Relaxed structures from a DFT study of Li on Ga's site next to interstitial F in GaN (P63mc)

They can include metastable forms and reference structures, such as a clean host or a free molecule. Learned potentials proposed many of the starting structures, and made any amorphous part.

A periodic cell (FGa149LiN150, charge -1), relaxed in DD-r2SCAN (18.4% exact exchange):
301
Lattice="15.8551 0 0 -7.9275 13.7309 0 0 0 15.4707" pbc="T T T"
Ga 9.514 1.83 -0.002
Ga 1.591 4.477 0.062
Ga -0.104 7.383 0.136
Ga 3.26 7.368 0.062
N -0.002 1.831 1.94
N 3.172 1.83 1.941
N 6.343 1.83 1.943
N 9.513 1.83 1.945
N 12.683 1.83 1.942
N -1.586 4.58 1.949
N 4.757 4.577 1.946
N 7.929 4.576 1.943
N 11.097 4.576 1.943
N -3.178 7.323 1.943
N 6.343 7.322 1.941
N 9.51 7.325 1.943
N -4.759 10.071 1.941
N -1.589 10.075 1.943
N 1.582 10.068 1.949
N 4.755 10.071 1.94
N 7.927 10.07 1.941
N -6.343 12.816 1.941
N -3.174 12.816 1.943
N -0.001 12.817 1.943
N 3.171 12.816 1.942
N 6.342 12.815 1.943
N 1.587 4.563 1.993
N -0.032 7.341 2.047
N 3.183 7.328 1.993
Ga 1.585 0.915 2.572
Ga 4.757 0.915 2.575
Ga 7.928 0.915 2.578
Ga 11.098 0.915 2.577
Ga 14.269 0.914 2.575
Ga -0.01 3.654 2.595
Ga 3.182 3.653 2.596
Ga 6.344 3.66 2.575
Ga 9.513 3.661 2.578
Ga 12.682 3.66 2.574
Ga -1.613 6.401 2.615
Ga 1.581 6.41 2.606
Ga 4.769 6.402 2.596
Ga 7.928 6.407 2.575
Ga 11.093 6.408 2.575
Ga -3.174 9.156 2.573
Ga -0.008 9.181 2.615
Ga 3.172 9.166 2.595
Ga 6.341 9.154 2.572
Ga 9.511 9.155 2.576
Ga -4.759 11.9 2.576
Ga -1.589 11.905 2.575
Ga 1.586 11.903 2.574
Ga 4.757 11.901 2.575
Ga 7.927 11.9 2.575
N 1.585 0.914 4.517
N 4.757 0.915 4.519
N 7.928 0.916 4.522
N 11.098 0.916 4.521
N 14.268 0.914 4.519
N -0.005 3.658 4.532
N 3.175 3.658 4.533
N 6.345 3.659 4.518
N 9.512 3.661 4.522
N 12.679 3.658 4.518
N -1.598 6.404 4.547
N 1.585 6.408 4.539
N 4.762 6.406 4.533
N 7.928 6.407 4.519
N 11.093 6.407 4.519
N -3.175 9.156 4.517
N -0.003 9.166 4.547
N 3.172 9.159 4.532
N 6.343 9.155 4.517
N 9.512 9.154 4.521
N -4.758 11.901 4.521
N -1.587 11.905 4.519
N 1.585 11.906 4.518
N 4.756 11.902 4.519
N 7.927 11.9 4.521
Ga -0.001 1.825 5.158
Ga 3.171 1.825 5.158
Ga 6.342 1.83 5.157
Ga 9.513 1.831 5.158
Ga 12.683 1.83 5.157
Ga -1.593 4.569 5.161
Ga 1.585 4.574 5.163
Ga 4.762 4.573 5.159
Ga 7.928 4.577 5.157
Ga 11.097 4.577 5.157
Ga -3.183 7.328 5.161
Ga -0.004 7.325 5.163
Ga 3.173 7.325 5.163
Ga 6.347 7.326 5.158
Ga 9.511 7.323 5.157
Ga -4.759 10.07 5.158
Ga -1.596 10.077 5.161
Ga 1.588 10.08 5.161
Ga 4.761 10.073 5.158
Ga 7.927 10.07 5.157
Ga -6.343 12.816 5.157
Ga -3.173 12.817 5.157
Ga -0.001 12.816 5.157
Ga 3.171 12.817 5.157
Ga 6.341 12.816 5.157
N 0 1.823 7.096
N 3.17 1.823 7.095
N 6.342 1.83 7.099
N 9.513 1.831 7.101
N 12.683 1.829 7.1
N -1.593 4.569 7.091
N 1.585 4.574 7.099
N 4.763 4.573 7.092
N 7.928 4.577 7.099
N 11.098 4.577 7.1
N -3.183 7.329 7.095
N -0.003 7.324 7.099
N 3.173 7.324 7.099
N 6.348 7.327 7.095
N 9.512 7.324 7.1
N -4.759 10.07 7.101
N -1.597 10.076 7.095
N 1.589 10.079 7.091
N 4.763 10.073 7.096
N 7.927 10.07 7.101
N -6.343 12.815 7.101
N -3.173 12.816 7.1
N -0.001 12.816 7.1
N 3.172 12.816 7.1
N 6.342 12.815 7.099
Ga 1.585 0.916 7.74
Ga 4.756 0.915 7.738
Ga 7.927 0.915 7.737
Ga 11.099 0.915 7.738
Ga 14.27 0.915 7.738
Ga -0.005 3.657 7.727
Ga 3.176 3.658 7.725
Ga 6.343 3.661 7.739
Ga 9.513 3.662 7.737
Ga 12.683 3.66 7.74
Ga -1.597 6.402 7.715
Ga 1.586 6.407 7.748
Ga 4.762 6.405 7.725
Ga 7.927 6.408 7.738
Ga 11.096 6.408 7.74
Ga -3.172 9.154 7.743
Ga -0.001 9.166 7.715
Ga 3.172 9.16 7.726
Ga 6.341 9.154 7.74
Ga 9.512 9.154 7.738
Ga -4.757 11.901 7.738
Ga -1.587 11.901 7.74
Ga 1.586 11.902 7.74
Ga 4.757 11.9 7.738
Ga 7.927 11.9 7.737
N 3.19 3.649 9.65
N -1.615 6.392 9.634
N 4.777 6.397 9.65
N -0.001 9.187 9.634
N 1.585 0.917 9.682
N 4.759 0.913 9.679
N 7.929 0.915 9.679
N 11.098 0.915 9.68
N 14.267 0.913 9.679
N -0.018 3.649 9.652
N 6.347 3.658 9.679
N 9.513 3.66 9.679
N 12.68 3.658 9.681
N 1.587 6.407 9.682
N 7.931 6.406 9.679
N 11.094 6.407 9.68
N -3.17 9.153 9.684
N 3.172 9.175 9.652
N 6.341 9.153 9.682
N 9.513 9.154 9.681
N -4.757 11.9 9.681
N -1.587 11.904 9.68
N 1.586 11.905 9.681
N 4.757 11.903 9.679
N 7.927 11.9 9.68
Ga -0.003 1.836 10.322
Ga 3.174 1.835 10.321
Ga 6.342 1.83 10.315
Ga 9.513 1.83 10.313
Ga 12.685 1.831 10.316
Ga 1.586 4.542 10.299
Ga -1.581 4.581 10.31
Ga 4.754 4.578 10.31
Ga 7.928 4.577 10.315
Ga 11.099 4.577 10.316
Ga -3.167 7.317 10.323
Ga -0.04 7.346 10.26
Ga 3.202 7.339 10.299
Ga 6.339 7.318 10.321
Ga 9.513 7.322 10.317
Ga -4.754 10.068 10.317
Ga -1.578 10.068 10.323
Ga 1.583 10.063 10.31
Ga 4.751 10.069 10.322
Ga 7.925 10.068 10.316
Ga -6.342 12.818 10.316
Ga -3.17 12.816 10.317
Ga 0 12.814 10.316
Ga 3.171 12.814 10.316
Ga 6.341 12.816 10.316
N -0.156 7.413 12.107
N 1.592 4.448 12.174
Li 1.597 6.401 12.198
N 3.286 7.381 12.174
N -0.016 1.815 12.262
N 3.188 1.811 12.261
N 6.348 1.829 12.26
N 9.514 1.83 12.258
N 12.68 1.831 12.261
N -1.587 4.579 12.257
N 4.764 4.572 12.255
N 7.932 4.572 12.26
N 11.097 4.572 12.26
N -3.2 7.317 12.264
N 6.367 7.317 12.261
N 9.512 7.322 12.26
N -4.759 10.07 12.261
N -1.595 10.097 12.264
N 1.583 10.069 12.257
N 4.762 10.09 12.262
N 7.928 10.07 12.26
N -6.343 12.815 12.26
N -3.171 12.817 12.26
N 0.003 12.819 12.26
N 3.168 12.818 12.261
N 6.34 12.816 12.26
Ga 1.586 0.926 12.88
Ga 4.76 0.914 12.889
Ga 7.93 0.915 12.89
Ga 11.098 0.915 12.89
Ga 14.268 0.915 12.889
Ga 0.035 3.686 12.862
Ga 3.144 3.679 12.862
Ga 6.336 3.664 12.887
Ga 9.515 3.659 12.89
Ga 12.695 3.669 12.887
Ga -1.547 6.434 12.859
Ga 4.727 6.422 12.862
Ga 7.931 6.405 12.889
Ga 11.095 6.405 12.889
Ga -3.163 9.149 12.88
Ga -0.003 9.107 12.859
Ga 3.167 9.111 12.862
Ga 6.333 9.148 12.88
Ga 9.512 9.152 12.888
Ga -4.756 11.901 12.888
Ga -1.586 11.904 12.889
Ga 1.585 11.886 12.887
Ga 4.756 11.902 12.889
Ga 7.926 11.901 12.888
F 1.255 6.597 13.878
N 1.586 0.916 14.835
N 4.764 0.912 14.838
N 7.931 0.915 14.838
N 11.098 0.915 14.837
N 14.265 0.914 14.838
N 0.004 3.664 14.835
N 3.175 3.657 14.834
N 6.343 3.661 14.837
N 9.515 3.659 14.838
N 12.689 3.665 14.838
N -1.574 6.416 14.842
N 4.762 6.406 14.834
N 7.934 6.403 14.838
N 11.095 6.404 14.839
N -0.002 9.139 14.842
N 3.171 9.149 14.835
N -3.171 9.153 14.836
N 6.341 9.153 14.835
N 9.513 9.153 14.836
N -4.756 11.901 14.836
N -1.584 11.905 14.839
N 1.585 11.894 14.838
N 4.756 11.904 14.838
N 7.926 11.9 14.836
N 1.586 6.407 15.269
Ga -0.005 1.828 15.459
Ga 3.178 1.824 15.46
Ga 6.345 1.831 15.467
Ga 12.684 1.833 15.466
Ga -1.578 4.584 15.465
Ga 4.755 4.577 15.464
Ga 7.929 4.574 15.467
Ga 11.1 4.575 15.467
Ga -3.177 7.32 15.46
Ga 6.352 7.32 15.46
Ga 9.514 7.323 15.468
Ga -4.756 10.069 15.464
Ga -1.586 10.076 15.46
Ga 1.583 10.059 15.465
Ga 4.756 10.075 15.459
Ga 7.926 10.069 15.464
Ga -6.343 12.817 15.464
Ga -3.171 12.815 15.468
Ga 0.003 12.815 15.467
Ga 3.169 12.814 15.466
Ga 6.341 12.816 15.467

A periodic cell (FGa149LiN150, charge -2, net moment 1 μB), relaxed in DD-r2SCAN (18.4% exact exchange):
301
Lattice="15.8551 0 0 -7.9275 13.7309 0 0 0 15.4707" pbc="T T T"
Ga 1.585 4.457 0.021
Ga -0.024 7.368 0.017
Ga 3.194 7.368 0.017
Ga -1.611 10.095 0.009
Ga 4.781 10.095 0.009
Ga -3.175 12.821 -0.001
Ga 6.344 12.821 -0.001
N -0.003 1.825 1.943
N 3.173 1.825 1.943
N 6.341 1.831 1.944
N 9.512 1.832 1.945
N 12.683 1.831 1.944
N -1.587 4.579 1.942
N 4.757 4.579 1.942
N 7.929 4.576 1.943
N 11.096 4.576 1.943
N -3.178 7.325 1.939
N 6.348 7.325 1.939
N 9.512 7.326 1.944
N -4.762 10.073 1.943
N 1.585 10.076 1.95
N 7.932 10.073 1.943
N -6.343 12.816 1.945
N -3.177 12.82 1.947
N -0.003 12.82 1.944
N 3.172 12.82 1.944
N 6.346 12.82 1.947
N 1.585 4.542 1.982
N -0.028 7.344 1.988
N 3.198 7.344 1.988
N -1.604 10.086 1.96
N 4.773 10.086 1.96
Ga 1.585 6.414 2.547
Ga 1.585 0.917 2.576
Ga 4.756 0.916 2.579
Ga 7.927 0.916 2.576
Ga 11.098 0.916 2.576
Ga 14.269 0.916 2.579
Ga -0.011 3.654 2.586
Ga 3.18 3.654 2.586
Ga 6.341 3.664 2.571
Ga 9.512 3.662 2.576
Ga 12.684 3.664 2.571
Ga -1.594 6.411 2.583
Ga 4.764 6.411 2.583
Ga 7.928 6.409 2.571
Ga 11.097 6.409 2.571
Ga -3.177 9.156 2.575
Ga -0.009 9.171 2.58
Ga 3.178 9.171 2.58
Ga 6.347 9.156 2.575
Ga 9.512 9.156 2.577
Ga -4.758 11.901 2.578
Ga -1.59 11.909 2.581
Ga 1.585 11.903 2.572
Ga 4.76 11.909 2.581
Ga 7.928 11.901 2.578
N 1.585 0.915 4.522
N 4.756 0.916 4.524
N 7.927 0.917 4.522
N 11.098 0.917 4.522
N 14.269 0.916 4.524
N -0.006 3.656 4.525
N 3.176 3.656 4.525
N 6.346 3.659 4.516
N 9.512 3.661 4.522
N 12.679 3.659 4.516
N -1.596 6.404 4.526
N 1.585 6.407 4.506
N 4.765 6.404 4.526
N 7.93 6.406 4.517
N 11.094 6.406 4.517
N -3.178 9.156 4.519
N -0.004 9.165 4.525
N 3.174 9.165 4.525
N 6.347 9.156 4.519
N 9.512 9.155 4.523
N -4.758 11.901 4.525
N -1.588 11.908 4.525
N 1.585 11.91 4.517
N 4.758 11.908 4.525
N 7.928 11.901 4.525
Ga 1.585 4.58 5.145
Ga 0.001 7.325 5.139
Ga 3.169 7.325 5.139
Ga 1.585 10.077 5.147
Ga 0 1.83 5.161
Ga 3.17 1.83 5.161
Ga 6.342 1.831 5.157
Ga 9.512 1.831 5.157
Ga 12.683 1.831 5.157
Ga -1.59 4.573 5.152
Ga 4.759 4.573 5.152
Ga 7.927 4.577 5.154
Ga 11.098 4.577 5.154
Ga -3.177 7.326 5.152
Ga 6.347 7.326 5.152
Ga 9.512 7.323 5.156
Ga -4.758 10.07 5.161
Ga -1.591 10.073 5.152
Ga 4.761 10.073 5.152
Ga 7.927 10.07 5.161
Ga -6.343 12.817 5.16
Ga -3.172 12.817 5.162
Ga 0 12.817 5.159
Ga 3.17 12.817 5.159
Ga 6.342 12.817 5.162
N 0 1.828 7.101
N 3.17 1.828 7.101
N 6.342 1.828 7.1
N 9.512 1.829 7.101
N 12.682 1.828 7.1
N -1.59 4.566 7.085
N 1.585 4.574 7.083
N 4.759 4.566 7.085
N 7.928 4.576 7.097
N 11.097 4.576 7.097
N -3.182 7.328 7.088
N -0.004 7.323 7.078
N 3.174 7.323 7.078
N 6.352 7.328 7.088
N 9.512 7.323 7.098
N -4.758 10.07 7.104
N -1.595 10.074 7.089
N 1.585 10.078 7.079
N 4.765 10.074 7.089
N 7.928 10.07 7.104
N -6.343 12.815 7.104
N -3.173 12.816 7.104
N -0.002 12.815 7.101
N 3.172 12.815 7.101
N 6.343 12.816 7.104
Ga 1.585 0.917 7.743
Ga 4.755 0.916 7.741
Ga 7.926 0.912 7.739
Ga 11.098 0.912 7.739
Ga 14.27 0.916 7.741
Ga 0.002 3.666 7.735
Ga 3.167 3.666 7.735
Ga 6.34 3.66 7.737
Ga 9.512 3.661 7.736
Ga 12.684 3.66 7.737
Ga -1.594 6.402 7.707
Ga 1.585 6.408 7.728
Ga 4.764 6.402 7.707
Ga 7.926 6.408 7.737
Ga 11.098 6.408 7.737
Ga -3.169 9.152 7.742
Ga 0 9.159 7.713
Ga 3.17 9.159 7.713
Ga 6.338 9.152 7.742
Ga 9.512 9.153 7.74
Ga -4.757 11.899 7.741
Ga -1.587 11.896 7.742
Ga 1.585 11.896 7.739
Ga 4.756 11.896 7.742
Ga 7.927 11.899 7.741
N -1.619 6.385 9.622
N 4.789 6.385 9.622
N 0 9.175 9.631
N 3.17 9.175 9.631
N 1.585 0.915 9.683
N 4.756 0.914 9.681
N 7.927 0.911 9.68
N 11.097 0.911 9.68
N 14.269 0.914 9.681
N -0.004 3.661 9.666
N 3.173 3.661 9.666
N 6.348 3.653 9.676
N 9.512 3.657 9.678
N 12.677 3.653 9.676
N 1.585 6.412 9.651
N 7.932 6.404 9.676
N 11.093 6.404 9.676
N -3.168 9.151 9.681
N 6.338 9.151 9.681
N 9.512 9.153 9.682
N -4.758 11.899 9.683
N -1.588 11.898 9.681
N 1.585 11.903 9.676
N 4.757 11.897 9.681
N 7.927 11.899 9.683
Ga 0 1.842 10.321
Ga 3.17 1.842 10.321
Ga 6.342 1.828 10.316
Ga 9.512 1.826 10.314
Ga 12.683 1.828 10.316
Ga -1.584 4.58 10.306
Ga 1.585 4.593 10.349
Ga 4.754 4.58 10.306
Ga 7.926 4.576 10.314
Ga 11.099 4.576 10.314
Ga -3.164 7.315 10.32
Ga -0.033 7.329 10.27
Ga 3.203 7.329 10.27
Ga 6.334 7.315 10.32
Ga 9.512 7.319 10.317
Ga -4.751 10.064 10.32
Ga -1.569 10.056 10.336
Ga 1.585 10.055 10.312
Ga 4.738 10.056 10.336
Ga 7.921 10.064 10.32
Ga -6.343 12.817 10.32
Ga -3.169 12.813 10.319
Ga 0 12.807 10.318
Ga 3.169 12.807 10.318
Ga 6.338 12.813 10.319
N -0.218 7.383 12.099
N 3.387 7.383 12.099
N 1.585 4.517 12.24
N -1.602 4.56 12.249
N 4.772 4.56 12.249
N 1.585 10.074 12.244
N -0.012 1.819 12.26
N 3.182 1.819 12.26
N 6.348 1.824 12.26
N 9.512 1.826 12.258
N 12.676 1.824 12.26
N 7.933 4.568 12.259
N 11.092 4.568 12.259
N -3.223 7.316 12.258
N 6.393 7.316 12.258
N 9.512 7.321 12.259
N -4.758 10.07 12.261
N -1.585 10.086 12.271
N 4.755 10.086 12.271
N 7.928 10.07 12.261
N -6.343 12.815 12.262
N -3.171 12.817 12.261
N 0.001 12.816 12.261
N 3.169 12.816 12.261
N 6.341 12.817 12.261
Li 1.585 6.505 12.526
Ga 1.585 0.926 12.883
Ga 4.756 0.915 12.888
Ga 7.929 0.908 12.892
Ga 11.096 0.908 12.892
Ga 14.269 0.915 12.888
Ga 0.026 3.689 12.868
Ga 3.144 3.689 12.868
Ga 6.338 3.659 12.887
Ga 9.512 3.654 12.89
Ga 12.686 3.659 12.887
Ga -1.585 6.413 12.851
Ga 4.754 6.413 12.851
Ga 7.938 6.403 12.892
Ga 11.087 6.403 12.892
Ga -3.154 9.148 12.881
Ga 0.038 9.059 12.9
Ga 3.132 9.059 12.9
Ga 6.323 9.148 12.881
Ga 9.512 9.152 12.887
Ga -4.755 11.899 12.889
Ga -1.584 11.89 12.893
Ga 1.585 11.875 12.883
Ga 4.753 11.89 12.892
Ga 7.924 11.899 12.889
F 1.585 7.783 13.732
N 1.585 0.912 14.837
N 4.762 0.913 14.837
N 7.928 0.919 14.839
N 11.097 0.919 14.839
N 14.263 0.913 14.837
N -0.015 3.637 14.832
N 3.184 3.637 14.832
N 6.34 3.664 14.838
N 9.512 3.66 14.838
N 12.685 3.664 14.838
N -1.579 6.414 14.825
N 4.748 6.414 14.825
N 7.93 6.404 14.841
N 11.095 6.404 14.841
N -3.183 9.157 14.837
N 6.353 9.157 14.837
N 9.512 9.152 14.835
N -4.759 11.901 14.838
N -1.596 11.921 14.842
N 1.585 11.905 14.836
N 4.766 11.921 14.842
N 7.928 11.901 14.838
N -0.056 9.204 14.883
N 3.225 9.204 14.883
N 1.585 6.326 15.361
Ga -0.01 1.819 15.462
Ga 3.179 1.819 15.462
Ga 6.342 1.834 15.466
Ga 9.512 1.83 15.469
Ga 12.683 1.834 15.466
Ga -1.577 4.588 15.458
Ga 4.746 4.588 15.458
Ga 7.925 4.576 15.466
Ga 11.099 4.576 15.466
Ga -3.166 7.324 15.456
Ga 6.335 7.324 15.456
Ga 9.512 7.323 15.468
Ga -4.76 10.068 15.464
Ga 1.585 10.06 15.458
Ga 7.93 10.068 15.464
Ga -6.343 12.815 15.467
Ga 0 12.814 15.465
Ga 3.17 12.814 15.465

A periodic cell (FGa149LiN150, charge -3), relaxed in DD-r2SCAN (18.4% exact exchange):
301
Lattice="15.8551 0 0 -7.9275 13.7309 0 0 0 15.4707" pbc="T T T"
Ga 1.585 4.536 0.028
Ga 9.512 7.323 0
Ga -1.613 10.086 0.014
Ga 4.782 10.086 0.014
Ga -3.174 12.822 -0.001
Ga 6.344 12.822 -0.001
N -0.006 1.815 1.948
N 3.175 1.815 1.948
N 6.342 1.829 1.946
N 9.512 1.831 1.946
N 12.683 1.829 1.946
N -1.588 4.573 1.944
N 4.757 4.573 1.944
N 7.929 4.575 1.945
N 11.095 4.575 1.945
N -3.181 7.324 1.942
N 6.351 7.324 1.942
N 9.512 7.325 1.948
N -4.763 10.072 1.946
N 1.585 10.074 1.943
N 7.933 10.072 1.946
N -6.343 12.813 1.948
N -3.176 12.817 1.949
N -0.002 12.818 1.943
N 3.172 12.818 1.943
N 6.346 12.817 1.949
N 1.585 4.512 2.004
N -0.03 7.337 1.965
N 3.2 7.337 1.965
N -1.609 10.086 1.967
N 4.779 10.086 1.967
Ga 1.585 6.398 2.482
Ga 1.585 0.915 2.577
Ga 4.756 0.913 2.579
Ga 7.927 0.914 2.574
Ga 11.098 0.914 2.574
Ga 14.269 0.913 2.579
Ga -0.007 3.647 2.588
Ga 3.176 3.647 2.588
Ga 6.338 3.663 2.571
Ga 9.512 3.661 2.576
Ga 12.686 3.663 2.571
Ga -1.585 6.411 2.569
Ga 4.755 6.411 2.569
Ga 7.926 6.408 2.572
Ga 11.099 6.408 2.572
Ga -3.177 9.153 2.577
Ga -0.007 9.156 2.559
Ga 3.177 9.156 2.559
Ga 6.347 9.153 2.577
Ga 9.512 9.155 2.578
Ga -4.758 11.899 2.579
Ga -1.59 11.905 2.58
Ga 1.585 11.894 2.566
Ga 4.759 11.905 2.58
Ga 7.928 11.899 2.579
N 1.585 0.913 4.526
N 4.757 0.913 4.526
N 7.927 0.917 4.521
N 11.097 0.917 4.521
N 14.268 0.913 4.526
N -0.011 3.651 4.531
N 3.18 3.651 4.531
N 6.347 3.658 4.518
N 9.512 3.661 4.522
N 12.677 3.658 4.518
N -1.597 6.402 4.519
N 1.585 6.403 4.48
N 4.766 6.402 4.519
N 7.931 6.406 4.519
N 11.094 6.406 4.519
N -3.179 9.154 4.522
N -0.005 9.162 4.513
N 3.174 9.162 4.513
N 6.349 9.154 4.522
N 9.512 9.154 4.526
N -4.758 11.9 4.527
N -1.589 11.907 4.525
N 1.585 11.909 4.514
N 4.758 11.907 4.525
N 7.928 11.9 4.527
Ga 1.585 4.584 5.13
Ga 0.008 7.319 5.121
Ga 3.162 7.319 5.121
Ga -1.587 10.069 5.147
Ga 1.585 10.07 5.136
Ga 4.756 10.069 5.147
Ga -0.001 1.829 5.164
Ga 3.171 1.829 5.164
Ga 6.341 1.831 5.157
Ga 9.512 1.831 5.156
Ga 12.683 1.831 5.157
Ga -1.589 4.575 5.15
Ga 4.759 4.575 5.15
Ga 7.926 4.577 5.155
Ga 11.098 4.577 5.155
Ga -3.173 7.323 5.15
Ga 6.343 7.323 5.15
Ga 9.512 7.322 5.157
Ga -4.757 10.068 5.162
Ga 7.926 10.068 5.162
Ga -6.343 12.816 5.162
Ga -3.172 12.816 5.163
Ga 0 12.816 5.153
Ga 3.17 12.816 5.153
Ga 6.341 12.816 5.163
N 0 1.827 7.104
N 3.169 1.827 7.104
N 6.341 1.83 7.1
N 9.512 1.831 7.1
N 12.683 1.83 7.1
N -1.591 4.568 7.085
N 1.585 4.575 7.075
N 4.76 4.568 7.085
N 7.928 4.577 7.098
N 11.097 4.577 7.098
N -3.181 7.327 7.087
N -0.003 7.322 7.066
N 3.173 7.322 7.066
N 6.35 7.327 7.087
N 9.512 7.324 7.1
N -4.758 10.07 7.105
N -1.594 10.074 7.086
N 1.585 10.079 7.072
N 4.764 10.074 7.086
N 7.928 10.07 7.105
N -6.343 12.815 7.106
N -3.173 12.817 7.105
N -0.004 12.819 7.094
N 3.174 12.819 7.094
N 6.343 12.817 7.105
Ga 1.585 0.918 7.746
Ga 4.754 0.917 7.743
Ga 7.925 0.914 7.738
Ga 11.099 0.914 7.738
Ga 14.271 0.917 7.743
Ga 0.004 3.669 7.733
Ga 3.165 3.669 7.733
Ga 6.338 3.663 7.738
Ga 9.512 3.663 7.738
Ga 12.687 3.663 7.738
Ga -1.588 6.405 7.709
Ga 1.585 6.409 7.722
Ga 4.758 6.405 7.709
Ga 7.924 6.409 7.739
Ga 11.1 6.409 7.739
Ga -3.166 9.152 7.74
Ga 0.001 9.154 7.71
Ga 3.169 9.154 7.71
Ga 6.336 9.152 7.74
Ga 9.512 9.153 7.742
Ga -4.757 11.9 7.744
Ga -1.585 11.895 7.739
Ga 1.585 11.901 7.724
Ga 4.755 11.895 7.739
Ga 7.926 11.9 7.744
N -1.614 6.389 9.623
N 1.585 6.413 9.641
N 4.783 6.389 9.623
N 0.001 9.171 9.627
N 3.169 9.171 9.627
N 1.585 0.918 9.685
N 4.755 0.916 9.683
N 7.926 0.919 9.678
N 11.099 0.919 9.678
N 14.27 0.916 9.683
N -0.004 3.664 9.662
N 3.173 3.664 9.662
N 6.347 3.657 9.677
N 9.512 3.661 9.679
N 12.678 3.657 9.677
N 7.931 6.407 9.676
N 11.094 6.407 9.676
N -3.168 9.153 9.679
N 6.338 9.153 9.679
N 9.512 9.155 9.683
N -4.758 11.901 9.684
N -1.587 11.901 9.677
N 1.585 11.923 9.654
N 4.757 11.901 9.677
N 7.927 11.901 9.684
Ga 0.001 1.849 10.326
Ga 3.168 1.849 10.326
Ga 6.34 1.833 10.318
Ga 9.512 1.83 10.315
Ga 12.685 1.833 10.318
Ga -1.58 4.584 10.31
Ga 4.749 4.584 10.31
Ga 7.924 4.579 10.316
Ga 11.1 4.579 10.316
Ga -3.158 7.316 10.322
Ga -0.018 7.323 10.297
Ga 3.187 7.323 10.297
Ga 6.327 7.316 10.322
Ga 9.512 7.321 10.319
Ga -4.749 10.065 10.322
Ga -1.565 10.056 10.333
Ga 1.585 10.074 10.289
Ga 4.735 10.056 10.333
Ga 7.919 10.065 10.322
Ga -6.343 12.82 10.323
Ga -3.167 12.815 10.321
Ga 0 12.813 10.314
Ga 3.169 12.813 10.314
Ga 6.337 12.815 10.321
Ga 1.585 4.604 10.357
N -0.232 7.383 12.117
N 3.401 7.383 12.117
N 1.585 4.502 12.231
N -1.602 4.56 12.25
N 4.772 4.56 12.25
N 1.585 10.144 12.192
N -0.013 1.821 12.263
N 3.182 1.821 12.263
N 6.346 1.83 12.261
N 9.512 1.832 12.259
N 12.679 1.83 12.261
N 7.933 4.571 12.26
N 11.092 4.571 12.26
N -3.231 7.32 12.258
N 6.4 7.32 12.258
N 9.512 7.323 12.259
N -4.759 10.073 12.262
N -1.594 10.097 12.263
N 4.764 10.097 12.263
N 7.929 10.073 12.262
N -6.343 12.818 12.264
N -3.173 12.821 12.262
N -0.007 12.835 12.256
N 3.177 12.835 12.256
N 6.343 12.821 12.262
Ga 1.585 0.931 12.887
Ga 4.754 0.919 12.892
Ga 7.925 0.917 12.893
Ga 11.1 0.917 12.893
Ga 14.271 0.919 12.892
Ga 0.031 3.696 12.883
Ga 3.138 3.696 12.883
Ga 6.335 3.663 12.891
Ga 9.512 3.659 12.892
Ga 12.69 3.663 12.891
Ga -1.592 6.413 12.863
Ga 4.761 6.413 12.863
Ga 7.939 6.406 12.896
Ga 11.086 6.406 12.896
Li 1.585 6.464 12.865
Ga -3.151 9.149 12.883
Ga 0.046 9.085 12.888
Ga 3.124 9.085 12.888
Ga 6.321 9.149 12.883
Ga 9.512 9.154 12.888
Ga -4.755 11.902 12.891
Ga -1.584 11.896 12.893
Ga 1.585 11.902 12.874
Ga 4.753 11.896 12.893
Ga 7.924 11.902 12.891
F 1.585 8.096 13.587
N 1.585 0.911 14.84
N 4.76 0.913 14.84
N 7.928 0.917 14.841
N 11.097 0.917 14.841
N 14.265 0.913 14.84
N -0.012 3.636 14.841
N 3.181 3.636 14.841
N 6.343 3.66 14.84
N 9.512 3.66 14.84
N 12.681 3.66 14.84
N -1.596 6.407 14.827
N 4.765 6.407 14.827
N 7.933 6.405 14.844
N 11.092 6.405 14.844
N -3.19 9.158 14.838
N 6.36 9.158 14.838
N 9.512 9.153 14.837
N -4.76 11.902 14.84
N -1.599 11.92 14.843
N 1.585 11.904 14.83
N 4.768 11.92 14.843
N 7.929 11.902 14.84
N -0.073 9.201 14.893
N 3.243 9.201 14.893
N 1.585 6.319 15.138
Ga 0.035 7.319 15.437
Ga 3.134 7.319 15.437
Ga 1.585 10.04 15.442
Ga -0.005 1.829 15.466
Ga 3.174 1.829 15.466
Ga 6.34 1.833 15.467
Ga 9.512 1.829 15.468
Ga 12.685 1.833 15.467
Ga -1.571 4.587 15.457
Ga 4.741 4.587 15.457
Ga 7.924 4.577 15.467
Ga 11.101 4.577 15.467
Ga -3.16 7.323 15.458
Ga 6.33 7.323 15.458
Ga -4.761 10.068 15.465
Ga 7.93 10.068 15.465
Ga -6.343 12.818 15.468
Ga 0.001 12.807 15.462
Ga 3.168 12.807 15.462
